Relaxed surfaces of Th5Ba10W2Ta8N30 (I4/m)

Miller indices refer to the conventional cell with roughly a = 9.1 Å, c = 21.5 Å. A slab's termination, or an adsorbate's site, needn't be the most stable one. Unless it was free, the lattice is the bulk crystal's, which may come from another functional.

A (001) slab (10 Ba, 30 N, 8 Ta, 5 Th and 2 W atoms), relaxed in r2SCAN:
55
Lattice="9.0821 0 0 0 9.0821 0 0 0 23.6581" pbc="T T F"
Ba 0 0 7.879
N 2.73 0.906 7.946
Ba 5.461 1.793 7.903
N 8.176 2.73 7.946
Ba 1.793 3.621 7.903
Ba 7.289 5.461 7.903
N 0.906 6.352 7.946
Ba 3.621 7.289 7.903
N 6.352 8.176 7.946
N 4.541 4.541 8.01
Ta 2.725 0.91 9.805
Ta 8.172 2.725 9.805
W 4.541 4.541 9.807
Ta 0.91 6.357 9.805
Ta 6.357 8.172 9.805
N 4.541 0 10.299
N 7.255 0.91 10.291
N 0.91 1.827 10.291
N 3.655 2.764 10.272
N 6.319 3.655 10.272
N 0 4.541 10.299
N 2.764 5.427 10.272
N 5.427 6.319 10.272
N 8.172 7.255 10.291
N 1.827 8.172 10.291
Th 0 0 11.829
Th 5.447 1.816 11.829
Th 1.816 3.635 11.829
Th 7.266 5.447 11.829
Th 3.635 7.266 11.829
N 4.541 0 13.359
N 7.255 0.91 13.367
N 0.91 1.827 13.367
N 3.655 2.764 13.386
N 6.319 3.655 13.386
N 0 4.541 13.359
N 2.764 5.427 13.386
N 5.427 6.319 13.386
N 8.172 7.255 13.367
N 1.827 8.172 13.367
Ta 2.725 0.91 13.853
Ta 8.172 2.725 13.853
W 4.541 4.541 13.852
Ta 0.91 6.357 13.853
Ta 6.357 8.172 13.853
N 4.541 4.541 15.648
N 2.73 0.906 15.712
N 8.176 2.73 15.712
N 0.906 6.352 15.712
N 6.352 8.176 15.712
Ba 0 0 15.779
Ba 5.461 1.793 15.755
Ba 1.793 3.621 15.755
Ba 7.289 5.461 15.755
Ba 3.621 7.289 15.755

A (001) slab with Ba8N30Ta8Th5W2 beyond the crystal's formula (38 Ba, 120 N, 32 Ta, 20 Th and 8 W atoms), relaxed in r2SCAN:
218
Lattice="9.0821 0 0 0 18.1643 0 0 0 34.3759" pbc="T T F"
Ba 0.171 18.075 7.724
Ba 5.416 1.604 7.763
Ba 1.812 12.868 7.81
Ba 7.134 14.626 7.789
N 2.706 1.077 7.945
N 8.171 2.695 7.931
Ba 1.79 3.612 7.884
Ba 7.284 5.422 7.897
N 0.893 6.38 7.938
Ba 3.622 7.288 7.919
N 6.356 8.16 7.938
Ba 0.003 9.121 7.867
N 2.725 10.009 7.939
Ba 5.455 10.893 7.907
N 8.178 11.846 7.937
N 4.549 4.508 8.006
N 4.545 13.512 8.033
N 0.688 15.375 7.959
N 6.568 17.324 7.96
Ta 2.737 0.878 9.767
Ta 8.176 2.683 9.78
W 4.549 4.5 9.796
Ta 0.905 6.361 9.791
Ta 6.359 8.171 9.792
Ta 2.717 10.022 9.792
Ta 8.169 11.843 9.788
W 4.517 13.658 9.796
Ta 0.885 15.447 9.778
Ta 6.379 17.256 9.779
N 4.567 0.041 10.309
N 0.923 1.841 10.309
N 3.654 2.78 10.312
N 6.323 3.663 10.286
N 9.071 4.541 10.281
N 2.766 5.433 10.263
N 5.424 6.313 10.272
N 8.168 7.256 10.302
N 1.822 8.176 10.289
N 4.536 9.074 10.289
N 7.26 9.993 10.275
N 0.902 10.905 10.303
N 3.661 11.832 10.318
N 6.315 12.723 10.304
N 2.744 14.469 10.293
N 5.451 15.378 10.287
N 1.788 17.267 10.293
N 7.262 0.915 10.351
N 0.003 13.621 10.356
N 8.163 16.333 10.369
Th 3.632 16.355 11.739
Th 5.449 1.808 11.812
Th 1.811 3.63 11.806
Th 7.266 5.444 11.812
Th 3.633 7.265 11.808
Th 9.08 9.087 11.808
Th 5.447 10.905 11.811
Th 1.813 12.716 11.818
Th 7.265 14.528 11.818
Th 0.003 18.162 11.807
N 4.54 -0.001 13.345
N 9.081 4.542 13.348
N 7.254 0.914 13.395
N 0.913 1.828 13.374
N 3.655 2.768 13.39
N 6.319 3.664 13.388
N 2.767 5.427 13.375
N 5.423 6.318 13.375
N 8.17 7.257 13.368
N 1.823 8.17 13.363
N 4.538 9.079 13.353
N 7.258 9.991 13.363
N 0.906 10.898 13.376
N 3.657 11.846 13.396
N 6.313 12.734 13.393
N 0.003 13.62 13.385
N 2.768 14.507 13.374
N 5.421 15.398 13.374
N 8.171 16.341 13.398
N 1.828 17.251 13.357
W 4.541 4.538 13.848
Ta 2.726 0.899 13.853
Ta 8.177 2.721 13.861
Ta 0.906 6.357 13.851
Ta 6.355 8.176 13.852
Ta 2.723 9.989 13.858
Ta 8.174 11.807 13.865
W 4.537 13.633 13.851
Ta 0.909 15.442 13.861
Ta 6.353 17.257 13.861
N 2.725 0.896 15.723
N 8.184 2.73 15.731
N 4.54 4.545 15.653
N 0.904 6.356 15.722
N 6.355 8.179 15.723
Ba 9.08 9.079 15.745
N 2.722 9.98 15.728
N 8.175 11.798 15.734
N 4.538 13.634 15.655
N 0.915 15.445 15.729
Ba 3.625 16.361 15.75
N 6.344 17.258 15.73
Ba 9.078 18.161 15.745
Ba 5.456 1.805 15.756
Ba 1.807 3.624 15.753
Ba 7.278 5.455 15.756
Ba 3.626 7.278 15.756
Ba 5.45 10.891 15.754
Ba 1.803 12.711 15.76
Ba 7.282 14.54 15.757
Ba 2.738 0.913 18.616
N 5.448 1.825 18.642
Ba 8.173 2.733 18.622
N 1.819 3.643 18.648
Ba 4.543 4.544 18.631
Ba 0.915 6.346 18.62
Ba 6.345 8.168 18.62
Ba 2.734 9.999 18.622
N 5.439 10.894 18.645
Ba 8.168 11.818 18.62
Ba 4.545 13.627 18.631
N 7.279 14.529 18.646
Ba 0.916 15.427 18.626
N 3.626 16.343 18.646
Ba 6.341 17.248 18.619
N 7.268 5.444 18.653
N 3.637 7.268 18.654
N 0.001 9.078 18.723
N 1.816 12.727 18.653
N 0.003 18.153 18.721
Ta 5.449 1.816 20.511
Ta 1.818 3.635 20.518
Ta 7.268 5.447 20.524
Ta 3.635 7.266 20.525
W 0 9.085 20.528
Ta 5.446 10.902 20.515
Ta 1.815 12.724 20.523
Ta 7.27 14.531 20.515
Ta 3.632 16.345 20.515
W 0.004 18.155 20.525
N 4.538 0.004 20.991
N 7.31 0.889 20.983
N 0.884 1.777 20.98
N 3.635 2.725 21
N 6.365 3.632 21.013
N 0.003 4.544 21.023
N 2.718 5.453 21.013
N 5.453 6.366 21.008
N 8.2 7.305 21.001
N 1.774 8.196 21.001
N 4.542 9.081 21.028
N 7.305 9.959 20.988
N 0.886 10.855 20.986
N 3.628 11.795 21.002
N 6.369 12.71 20.981
N 0.001 13.625 21.031
N 2.713 14.536 21.019
N 5.452 15.446 20.977
N 8.202 16.389 21.001
N 1.773 17.28 21.002
Th 2.728 0.907 22.558
Th 8.176 2.718 22.565
Th 4.543 4.536 22.568
Th 0.908 6.358 22.568
Th 6.357 8.179 22.564
Th 2.73 9.993 22.57
Th 8.174 11.815 22.564
Th 4.538 13.625 22.569
Th 0.909 15.432 22.637
Th 6.358 17.259 22.558
N 4.538 0.003 24.02
N 6.361 12.708 24.025
N 5.46 15.454 24.007
N 7.308 0.9 24.072
N 0.88 1.791 24.058
N 3.639 2.718 24.073
N 6.363 3.63 24.101
N 0.005 4.549 24.086
N 2.719 5.447 24.087
N 5.455 6.367 24.074
N 8.199 7.311 24.104
N 1.775 8.19 24.113
N 4.552 9.082 24.095
N 7.301 9.96 24.09
N 0.887 10.843 24.064
N 3.618 11.782 24.067
N 9.057 13.582 24.067
N 2.754 14.52 24.083
N 8.172 16.409 24.089
N 1.797 17.319 24.083
Ta 5.454 1.78 24.588
Ta 1.824 3.601 24.584
Ta 7.264 5.452 24.584
Ta 3.636 7.262 24.585
W 9.075 9.123 24.58
Ta 5.447 10.94 24.595
Ta 1.804 12.746 24.609
Ta 7.244 14.531 24.597
Ta 3.656 16.34 24.598
W 0.024 18.129 24.58
N 9.079 0.111 26.343
N 5.445 1.777 26.439
N 1.816 3.614 26.437
N 7.267 5.463 26.438
N 3.648 7.243 26.438
N 9.074 9.115 26.37
N 5.452 10.928 26.445
N 1.835 12.546 26.431
N 7.055 14.463 26.416
N 3.853 16.412 26.417
Ba 8.168 2.73 26.469
Ba 4.538 4.502 26.508
Ba 0.919 6.336 26.457
Ba 6.339 8.201 26.479
Ba 2.751 10.012 26.492
Ba 2.729 0.755 26.566
Ba 8.207 12.019 26.613
Ba 6.489 17.162 26.587
Ba 4.37 13.712 26.652

A (001) slab with Ba10N28Ta8Th5W2 beyond the crystal's formula (40 Ba, 118 N, 32 Ta, 20 Th and 8 W atoms), relaxed in r2SCAN:
218
Lattice="9.0821 0 0 0 18.1643 0 0 0 34.3759" pbc="T T F"
Ba 9.081 0.003 7.85
N 2.731 0.904 7.945
Ba 5.459 1.795 7.889
N 8.173 2.729 7.943
Ba 1.793 3.622 7.902
Ba 7.289 5.459 7.902
N 0.909 6.352 7.943
Ba 3.623 7.286 7.889
N 6.351 8.177 7.944
Ba 0.001 9.079 7.851
Ba 5.471 10.857 7.922
Ba 1.777 12.697 7.912
Ba 7.305 14.549 7.912
Ba 3.611 16.389 7.922
N 4.541 4.54 8.007
N 2.725 9.975 7.953
N 8.193 11.807 7.952
N 0.89 15.44 7.953
N 6.356 17.271 7.954
Ta 2.722 0.913 9.806
Ta 8.172 2.727 9.803
W 4.541 4.541 9.805
Ta 0.909 6.354 9.803
Ta 6.36 8.168 9.805
Ta 2.721 9.972 9.811
Ta 8.188 11.798 9.812
Ta 0.894 15.448 9.813
Ta 6.361 17.274 9.812
W 4.541 13.623 10.078
N 3.659 11.849 10.211
N 6.318 12.738 10.205
N 2.765 14.509 10.205
N 5.423 15.398 10.213
N 4.537 0 10.302
N 7.256 0.916 10.299
N 0.909 1.829 10.288
N 3.655 2.764 10.271
N 6.319 3.657 10.27
N 0 4.541 10.295
N 2.763 5.424 10.27
N 5.427 6.317 10.27
N 8.173 7.252 10.286
N 1.826 8.166 10.297
N 4.545 9.081 10.301
N 7.254 9.988 10.289
N 0.916 10.909 10.302
N 0 13.623 10.3
N 8.166 16.338 10.303
N 1.828 17.258 10.291
Th 9.081 0.002 11.832
Th 5.447 1.819 11.835
Th 1.815 3.635 11.833
Th 7.267 5.446 11.833
Th 3.635 7.262 11.833
Th 0.001 9.08 11.83
Th 5.453 10.886 11.841
Th 1.807 12.713 11.842
Th 7.275 14.533 11.843
Th 3.629 16.36 11.843
N 4.537 0.004 13.356
N 7.259 0.915 13.37
N 0.91 1.827 13.368
N 3.653 2.765 13.384
N 6.319 3.656 13.384
N 0 4.54 13.353
N 2.763 5.426 13.383
N 5.428 6.317 13.383
N 8.172 7.255 13.366
N 1.823 8.167 13.369
N 4.545 9.078 13.354
N 7.256 9.986 13.366
N 0.91 10.904 13.369
N 3.65 11.832 13.379
N 6.331 12.729 13.382
N 0 13.624 13.36
N 2.751 14.517 13.383
N 5.433 15.415 13.381
N 8.172 16.342 13.37
N 1.826 17.26 13.367
W 4.541 4.54 13.849
W 4.541 13.624 13.802
Ta 2.724 0.91 13.86
Ta 8.175 2.724 13.857
Ta 0.907 6.356 13.855
Ta 6.358 8.171 13.858
Ta 2.725 9.989 13.851
Ta 8.173 11.806 13.853
Ta 0.909 15.442 13.855
Ta 6.358 17.258 13.853
N 4.541 13.623 15.614
N 2.721 0.905 15.732
N 8.179 2.723 15.731
N 4.541 4.541 15.656
N 0.903 6.357 15.729
N 6.359 8.177 15.73
Ba 0.002 9.085 15.749
N 2.724 9.984 15.726
N 8.178 11.804 15.728
N 0.903 15.445 15.73
N 6.36 17.263 15.728
Ba 5.456 1.801 15.767
Ba 1.803 3.627 15.765
Ba 7.279 5.452 15.764
Ba 3.625 7.28 15.761
Ba 5.451 10.897 15.751
Ba 1.812 12.713 15.752
Ba 7.271 14.535 15.753
Ba 3.632 16.351 15.757
Ba 9.08 18.161 15.758
Ba 2.73 0.91 18.623
N 5.445 1.82 18.648
Ba 8.173 2.727 18.625
Ba 4.539 4.538 18.627
N 7.265 5.447 18.646
Ba 0.916 6.343 18.615
N 3.638 7.266 18.647
Ba 6.345 8.171 18.612
Ba 2.738 9.996 18.611
N 5.444 10.9 18.645
Ba 8.168 11.822 18.609
N 1.82 12.719 18.643
Ba 4.543 13.627 18.618
N 7.263 14.525 18.648
Ba 0.909 15.437 18.619
N 3.638 16.343 18.646
Ba 6.353 17.252 18.622
N 1.817 3.639 18.65
N 0 9.082 18.72
N 0 0 18.762
Ta 5.45 1.817 20.523
Ta 1.816 3.634 20.525
Ta 7.265 5.453 20.518
Ta 3.634 7.267 20.521
W 0 9.083 20.527
Ta 5.449 10.899 20.519
Ta 1.817 12.713 20.515
Ta 7.265 14.529 20.523
Ta 3.632 16.346 20.521
W 0 -0.001 20.574
N 4.541 0 21.016
N 7.292 0.894 20.994
N 0.891 1.792 20.997
N 3.631 2.719 21.007
N 6.367 3.637 21.01
N 9.078 4.545 21.022
N 2.718 5.456 21.007
N 5.451 6.369 21.01
N 8.195 7.306 20.993
N 1.778 8.198 20.993
N 4.541 9.083 21.023
N 7.304 9.967 20.992
N 0.888 10.859 20.992
N 3.631 11.796 21.008
N 6.364 12.708 21.006
N 0.004 13.619 21.019
N 2.715 14.527 21.009
N 5.451 15.445 21.006
N 8.19 16.373 20.995
N 1.79 17.27 20.993
Th 2.734 0.91 22.534
Th 8.17 2.737 22.535
Th 4.54 4.543 22.546
Th 0.906 6.361 22.543
Th 6.357 8.177 22.543
Th 2.726 9.988 22.543
Th 8.176 11.804 22.541
Th 4.542 13.621 22.544
Th 0.912 15.427 22.533
Th 6.348 17.254 22.533
N 4.541 0 24.076
N 3.625 2.715 24.074
N 6.369 3.635 24.087
N 9.078 4.542 24.075
N 2.715 5.457 24.079
N 5.45 6.371 24.09
N 8.197 7.306 24.106
N 1.778 8.199 24.106
N 4.541 9.083 24.081
N 7.305 9.966 24.106
N 0.886 10.859 24.105
N 3.632 11.794 24.088
N 6.368 12.708 24.077
N 0.004 13.623 24.073
N 2.713 14.53 24.085
N 5.457 15.45 24.073
N 7.305 0.886 24.171
N 0.882 1.775 24.165
N 8.2 16.39 24.163
N 1.777 17.279 24.17
W 0 0 24.298
Ta 5.435 1.825 24.564
Ta 1.82 3.651 24.565
Ta 7.263 5.455 24.571
Ta 3.632 7.269 24.573
W 0 9.083 24.571
Ta 5.451 10.896 24.573
Ta 1.819 12.71 24.57
Ta 7.262 14.513 24.564
Ta 3.647 16.339 24.563
N 5.431 1.816 26.424
N 1.816 3.648 26.423
N 7.272 5.446 26.432
N 3.632 7.271 26.433
N 0 9.083 26.369
N 5.45 10.895 26.433
N 1.81 12.719 26.431
N 7.267 14.517 26.422
N 3.652 16.348 26.423
Ba 2.764 0.926 26.464
Ba 8.152 2.766 26.454
Ba 4.54 4.544 26.525
Ba 0.918 6.337 26.487
Ba 6.334 8.164 26.474
Ba 2.748 10.002 26.474
Ba 8.165 11.828 26.487
Ba 4.542 13.621 26.526
Ba 0.93 15.398 26.454
Ba 6.318 17.238 26.464

A (001) slab with Ba8N30Ta8Th5W2 beyond the crystal's formula (18 Ba, 60 N, 16 Ta, 10 Th and 4 W atoms), relaxed in r2SCAN:
108
Lattice="9.0821 0 0 0 9.0821 0 0 0 34.3759" pbc="T T F"
Ba 0.049 0.169 7.723
Ba 5.318 1.817 7.788
Ba 7.452 5.416 7.765
Ba 3.576 7.141 7.79
N 6.354 8.177 7.932
N 2.761 0.679 7.955
N 7.948 2.7 7.952
N 4.714 4.56 8.041
N 0.855 6.577 7.956
Ta 2.715 0.886 9.765
Ta 8.162 2.732 9.763
W 4.559 4.53 9.794
Ta 0.91 6.383 9.768
Ta 6.363 8.174 9.771
N 7.246 0.918 10.34
N 0.892 1.789 10.297
N 3.691 2.75 10.293
N 9.049 4.565 10.307
N 2.795 5.454 10.294
N 5.44 6.326 10.332
N 8.169 7.273 10.344
N 4.544 9.078 10.345
N 6.319 3.662 10.381
N 1.83 8.164 10.385
Th 1.811 3.636 11.699
Th 9.08 0.006 11.789
Th 5.449 1.81 11.797
Th 7.273 5.453 11.795
Th 3.643 7.267 11.799
N 0.005 4.54 13.338
N 4.545 0.005 13.373
N 7.264 0.915 13.389
N 0.919 1.828 13.353
N 3.66 2.774 13.369
N 6.315 3.662 13.416
N 2.768 5.421 13.368
N 5.421 6.317 13.403
N 8.169 7.259 13.393
N 1.825 8.17 13.403
Ta 2.721 0.911 13.859
Ta 8.185 2.727 13.859
W 4.535 4.538 13.856
Ta 0.91 6.353 13.86
Ta 6.362 8.179 13.874
N 2.723 0.917 15.723
N 8.197 2.726 15.724
Ba 1.806 3.625 15.746
N 4.524 4.54 15.657
N 0.906 6.341 15.725
N 6.36 8.184 15.738
Ba 0.007 9.077 15.741
Ba 5.458 1.809 15.753
Ba 7.273 5.452 15.75
Ba 3.625 7.285 15.753
Ba 2.735 0.916 18.63
Ba 8.165 2.732 18.623
Ba 4.534 4.546 18.634
N 7.263 5.439 18.638
Ba 0.916 6.339 18.623
Ba 6.35 8.172 18.626
N 0.017 0.002 18.718
N 5.426 1.815 18.652
N 1.818 3.624 18.653
N 3.635 7.282 18.651
W 0.006 0.003 20.52
Ta 5.438 1.814 20.517
Ta 1.82 3.63 20.517
Ta 7.261 5.444 20.502
Ta 3.631 7.271 20.516
N 4.536 0.001 21.038
N 7.308 0.879 20.96
N 0.881 1.767 21.007
N 3.622 2.713 21.023
N 6.359 3.626 20.987
N 9.078 4.536 21.003
N 2.716 5.453 20.973
N 5.454 6.364 20.983
N 8.202 7.306 20.973
N 1.773 8.202 21.008
Th 8.174 2.731 22.579
Th 4.543 4.535 22.587
Th 0.898 6.356 22.577
Th 6.351 8.17 22.581
Th 2.73 0.905 22.677
N 7.304 0.879 23.995
N 6.377 3.623 24.036
N 9.079 4.545 24.031
N 2.711 5.459 23.99
N 5.454 6.351 24.032
N 8.183 7.297 24.044
N 0.85 1.791 24.083
N 3.649 2.752 24.079
N 1.746 8.169 24.082
N 4.574 9.058 24.068
W 9.065 0.011 24.581
Ta 5.461 1.809 24.613
Ta 1.826 3.655 24.611
Ta 7.26 5.449 24.604
Ta 3.631 7.24 24.607
N 8.91 9.063 26.335
N 5.675 1.842 26.424
N 1.78 3.862 26.421
N 7.269 5.447 26.444
N 3.686 7.046 26.42
Ba 8.305 2.724 26.587
Ba 0.965 6.482 26.586
Ba 6.172 8.207 26.611
Ba 4.492 4.372 26.652
